Relaxed surfaces of La2CrO6 (C2/c)

Miller indices refer to the conventional cell with roughly a = 14.9 Å, b = 4.3 Å, c = 8.6 Å, beta = 107.0°. A slab's termination, or an adsorbate's site, needn't be the most stable one. Unless it was free, the lattice is the bulk crystal's, which may come from another functional.

A (310) slab with H added as an adsorbate (6 Cr, 1 H, 12 La and 36 O atoms, net moment 1 μB), relaxed in r2SCAN+U with the first 17 atoms held:
55
Lattice="8.4481 0 0 2.1461 9.5475 0 0 0 24.927" pbc="T T F"
O 2.033 1.091 6.609
O 7.156 8.398 7.143
O 9.779 8.531 7.116
O 6.202 1.29 7.319
O 2.139 4.186 7.27
O 6.359 4.128 7.557
Cr 8.435 9.25 7.714
O 4.245 8.138 7.781
Cr 2.08 0.241 7.965
La 4.212 3.217 8.004
La 8.528 3.303 8.014
La 2.194 6.369 8.124
La 6.297 6.335 8.271
O 3.424 0.754 8.803
O 0.773 0.712 8.864
O 8.499 5.546 8.895
O 4.208 5.414 8.977
O 8.477 9.106 9.373
O 2.017 3.7 9.981
O 4.986 2.38 10.308
O 7.7 2.356 10.367
O 2.15 7.086 10.395
O 6.336 7.269 10.41
Cr 6.337 3.031 11.12
O 6.371 4.707 11.074
La 10.524 9.438 11.094
La 6.418 9.537 11.077
La 8.443 6.3 11.18
La 4.258 6.28 11.289
Cr 2.058 3.303 11.553
O 2.041 1.691 11.734
O 4.257 8.592 11.846
O 8.465 8.592 11.996
O 3.43 3.921 12.259
O 9.204 3.976 12.344
O 6.289 2.578 12.788
O 7.741 6.288 13.53
O 2.318 6.971 13.455
O 4.27 0.399 13.573
O 8.334 0.421 13.604
O 5.087 6.119 13.63
La 4.253 9.07 14.141
La 8.344 2.587 14.295
La 4.177 2.665 14.328
La 8.447 8.771 14.253
Cr 6.454 6.058 14.535
O 2.072 1.854 14.77
Cr 2.401 6.415 15.026
O 2.751 4.807 15.11
O 6.583 4.584 15.254
O 6.271 1.543 15.471
O 6.46 7.394 15.481
O 9.415 6.798 15.7
O 3.523 7.366 15.764
H 6.294 1.579 16.434

A (310) slab with H added as an adsorbate (6 Cr, 1 H, 12 La and 36 O atoms, net moment 1 μB), relaxed in r2SCAN+U with the first 17 atoms held:
55
Lattice="8.4481 0 0 2.1461 9.5475 0 0 0 24.927" pbc="T T F"
O 2.033 1.091 6.609
O 7.156 8.398 7.143
O 9.779 8.531 7.116
O 6.202 1.29 7.319
O 2.139 4.186 7.27
O 6.359 4.128 7.557
Cr 8.435 9.25 7.714
O 4.245 8.138 7.781
Cr 2.08 0.241 7.965
La 4.212 3.217 8.004
La 8.528 3.303 8.014
La 2.194 6.369 8.124
La 6.297 6.335 8.271
O 3.424 0.754 8.803
O 0.773 0.712 8.864
O 8.499 5.546 8.895
O 4.208 5.414 8.977
O 8.468 9.099 9.369
O 1.916 3.644 9.886
O 5.01 2.344 10.331
O 7.665 2.296 10.365
O 2.188 7.064 10.387
O 6.322 7.155 10.451
O 6.368 4.558 10.956
Cr 6.341 2.936 11.099
La 2.128 9.356 11.15
La 6.347 9.396 11.087
La 8.533 6.227 11.217
La 4.208 6.127 11.361
Cr 1.952 3.162 11.461
O 1.94 1.536 11.808
O 4.259 8.4 11.997
O 8.466 8.636 11.968
O 3.373 3.832 12.211
O 9.084 3.926 12.328
O 6.301 2.506 12.69
O 2.037 6.695 13.211
O 7.411 6.441 13.336
O 4.214 0.464 13.508
O 8.323 0.406 13.65
O 4.996 5.432 13.815
La 4.046 2.8 14.232
La 8.363 8.947 14.215
La 4.236 9.13 14.218
La 8.47 2.708 14.31
Cr 6.385 5.979 14.532
Cr 2.083 6.322 14.831
O 2.071 1.843 14.894
O 2.199 4.687 15.037
O 6.2 1.745 15.359
O 7.034 4.731 15.362
O 6.12 7.375 15.357
O 9.17 6.939 15.501
O 3.321 7.158 15.494
H 6.2 1.827 16.318

A (310) slab with H added as an adsorbate (6 Cr, 1 H, 12 La and 36 O atoms, net moment 1 μB), relaxed in r2SCAN+U with the first 17 atoms held:
55
Lattice="8.4481 0 0 2.1461 9.5475 0 0 0 24.927" pbc="T T F"
O 2.033 1.091 6.609
O 7.156 8.398 7.143
O 9.779 8.531 7.116
O 6.202 1.29 7.319
O 2.139 4.186 7.27
O 6.359 4.128 7.557
Cr 8.435 9.25 7.714
O 4.245 8.138 7.781
Cr 2.08 0.241 7.965
La 4.212 3.217 8.004
La 8.528 3.303 8.014
La 2.194 6.369 8.124
La 6.297 6.335 8.271
O 3.424 0.754 8.803
O 0.773 0.712 8.864
O 8.499 5.546 8.895
O 4.208 5.414 8.977
O 8.475 9.11 9.376
O 2.06 3.567 10.051
O 4.988 2.387 10.254
O 7.713 2.381 10.305
O 2.134 7.09 10.388
O 6.346 7.287 10.405
Cr 6.342 3.063 11.027
O 6.369 4.731 11.038
La 6.432 9.538 11.082
La 10.506 9.455 11.089
La 8.447 6.321 11.191
La 4.238 6.3 11.264
Cr 2.105 3.332 11.661
O 4.235 8.628 11.773
O 2.108 1.75 12.047
O 8.47 8.605 12.027
O 3.479 4.006 12.306
O 9.231 4.038 12.376
O 6.289 2.565 12.682
O 2.404 6.93 13.459
O 4.237 0.346 13.59
O 8.397 0.4 13.578
O 7.797 6.263 13.572
O 5.163 6.441 13.555
La 4.246 8.953 14.088
La 8.132 2.548 14.307
La 4.442 2.603 14.339
La 8.478 8.844 14.32
Cr 6.46 6.09 14.504
O 6.371 4.523 15.05
Cr 2.459 6.364 15.035
O 2.869 4.777 15.13
O 6.305 1.556 15.199
O 2.072 1.759 15.18
O 6.549 7.29 15.591
O 9.462 6.709 15.693
O 3.552 7.353 15.778
H 2.087 1.883 16.137

A (310) slab with H added as an adsorbate (6 Cr, 1 H, 12 La and 36 O atoms, net moment 1 μB), relaxed in r2SCAN+U with the first 17 atoms held:
55
Lattice="8.4481 0 0 2.1461 9.5475 0 0 0 24.927" pbc="T T F"
O 2.033 1.091 6.609
O 7.156 8.398 7.143
O 9.779 8.531 7.116
O 6.202 1.29 7.319
O 2.139 4.186 7.27
O 6.359 4.128 7.557
Cr 8.435 9.25 7.714
O 4.245 8.138 7.781
Cr 2.08 0.241 7.965
La 4.212 3.217 8.004
La 8.528 3.303 8.014
La 2.194 6.369 8.124
La 6.297 6.335 8.271
O 3.424 0.754 8.803
O 0.773 0.712 8.864
O 8.499 5.546 8.895
O 4.208 5.414 8.977
O 8.468 9.094 9.369
O 1.985 3.447 9.807
O 5.013 2.35 10.348
O 7.659 2.299 10.374
O 2.191 7.062 10.392
O 6.312 7.176 10.449
O 6.375 4.568 10.948
Cr 6.344 2.947 11.106
La 2.143 9.382 11.145
La 6.317 9.434 11.09
La 8.512 6.28 11.201
La 4.218 6.14 11.347
Cr 1.971 3.172 11.448
O 1.963 1.497 11.687
O 4.26 8.394 12.022
O 8.456 8.656 11.972
O 3.378 3.828 12.19
O 9.101 3.912 12.28
O 6.309 2.535 12.705
O 2.007 6.718 13.223
O 7.429 6.415 13.347
O 4.215 0.472 13.529
O 8.329 0.418 13.654
O 4.994 5.432 13.802
La 4.058 2.779 14.237
La 8.369 8.934 14.207
La 4.234 9.115 14.226
La 8.471 2.704 14.312
Cr 6.38 5.967 14.531
Cr 2.067 6.312 14.832
O 2.072 1.839 14.881
O 2.17 4.67 15.006
O 6.119 7.368 15.349
O 6.213 1.737 15.37
O 7.008 4.714 15.372
O 9.166 6.93 15.523
O 3.318 7.127 15.496
H 6.221 1.83 16.329

A (310) slab (6 Cr, 12 La and 36 O atoms), relaxed in r2SCAN+U with the first 17 atoms held:
54
Lattice="8.4481 0 0 2.1461 9.5475 0 0 0 24.927" pbc="T T F"
O 2.033 1.091 6.609
O 7.156 8.398 7.143
O 9.779 8.531 7.116
O 6.202 1.29 7.319
O 2.139 4.186 7.27
O 6.359 4.128 7.557
Cr 8.435 9.25 7.714
O 4.245 8.138 7.781
Cr 2.08 0.241 7.965
La 4.212 3.217 8.004
La 8.528 3.303 8.014
La 2.194 6.369 8.124
La 6.297 6.335 8.271
O 3.424 0.754 8.803
O 0.773 0.712 8.864
O 8.499 5.546 8.895
O 4.208 5.414 8.977
O 8.462 9.108 9.377
O 2.075 3.523 9.84
O 7.681 2.32 10.264
O 5.013 2.352 10.267
O 2.145 7.074 10.365
O 6.335 7.172 10.483
O 6.381 4.592 10.847
Cr 6.359 2.971 10.996
La 6.382 9.432 11.078
La 10.538 9.363 11.133
La 4.197 6.198 11.341
La 8.49 6.268 11.284
Cr 2.074 3.11 11.416
O 2.052 1.489 11.565
O 4.243 8.458 11.937
O 3.421 3.729 12.145
O 8.434 8.557 12.052
O 9.201 3.761 12.151
O 6.356 2.559 12.572
O 2.115 6.522 13.04
O 4.224 0.666 13.444
O 8.382 0.534 13.523
O 7.66 5.374 13.543
O 5.008 5.33 13.619
La 4.283 9.293 14.15
La 8.384 9.26 14.294
La 8.354 2.78 14.398
La 4.218 2.867 14.41
Cr 6.357 5.838 14.453
O 6.335 7.487 14.647
Cr 2.142 6.379 14.703
O 2.072 1.957 14.859
O 6.292 1.897 15.141
O 2.231 4.79 15.094
O 9.245 7.093 15.302
O 3.418 7.232 15.277
O 6.415 4.977 15.802
